Relaxed structures: Sc5As4Se

In Sc5As4Se, every As atom was replaced by Sb or Bi. Each began in the structure of Sc5As4Se, and the atoms and the lattice relaxed within its symmetry.

Sc5As4Se (I4/m), relaxed in r2SCAN (VASP):
{"group": "I4/m", "cell": {"a": 8.661, "c": 5.479}, "sites": [["As", "8h", 0.1014, 0.7014, 0], ["Sc", "2a", 0, 0, 0], ["Sc", "8h", 0.1024, 0.6938, 0.5], ["Se", "2b", 0, 0, 0.5]]}

Sc5As4Se (I4/m), relaxed in PBEsol (VASP):
{"group": "I4/m", "cell": {"a": 8.558, "c": 5.415}, "sites": [["As", "8h", 0.1012, 0.7013, 0], ["Sc", "2a", 0, 0, 0], ["Sc", "8h", 0.1017, 0.6951, 0.5], ["Se", "2b", 0, 0, 0.5]]}

Sc5Sb4Se (I4/m), relaxed in PBEsol (VASP):
{"group": "I4/m", "cell": {"a": 9.05, "c": 5.75}, "sites": [["Sb", "8h", 0.0956, 0.6978, 0], ["Sc", "2a", 0, 0, 0], ["Sc", "8h", 0.1003, 0.7102, 0.5], ["Se", "2b", 0, 0, 0.5]]}

Sc5Bi4Se (I4/m), relaxed in PBEsol (VASP):
{"group": "I4/m", "cell": {"a": 9.215, "c": 5.865}, "sites": [["Bi", "8h", 0.093, 0.6959, 0], ["Sc", "2a", 0, 0, 0], ["Sc", "8h", 0.1004, 0.7167, 0.5], ["Se", "2b", 0, 0, 0.5]]}

Sc5Sb4Se (I4/m), held on the lattice of Sc5As4Se, relaxed in r2SCAN (VASP):
{"group": "I4/m", "cell": {"a": 8.662, "c": 5.479}, "sites": [["Sb", "8h", 0.0947, 0.6968, 0], ["Sc", "2a", 0, 0, 0], ["Sc", "8h", 0.1006, 0.7115, 0.5], ["Se", "2b", 0, 0, 0.5]]}

Sc5Sb4Se (I4/m), held on the lattice of Sc5As4Se, relaxed in PBEsol (VASP):
{"group": "I4/m", "cell": {"a": 8.558, "c": 5.415}, "sites": [["Sb", "8h", 0.0933, 0.6952, 0], ["Sc", "2a", 0, 0, 0], ["Sc", "8h", 0.1015, 0.7138, 0.5], ["Se", "2b", 0, 0, 0.5]]}
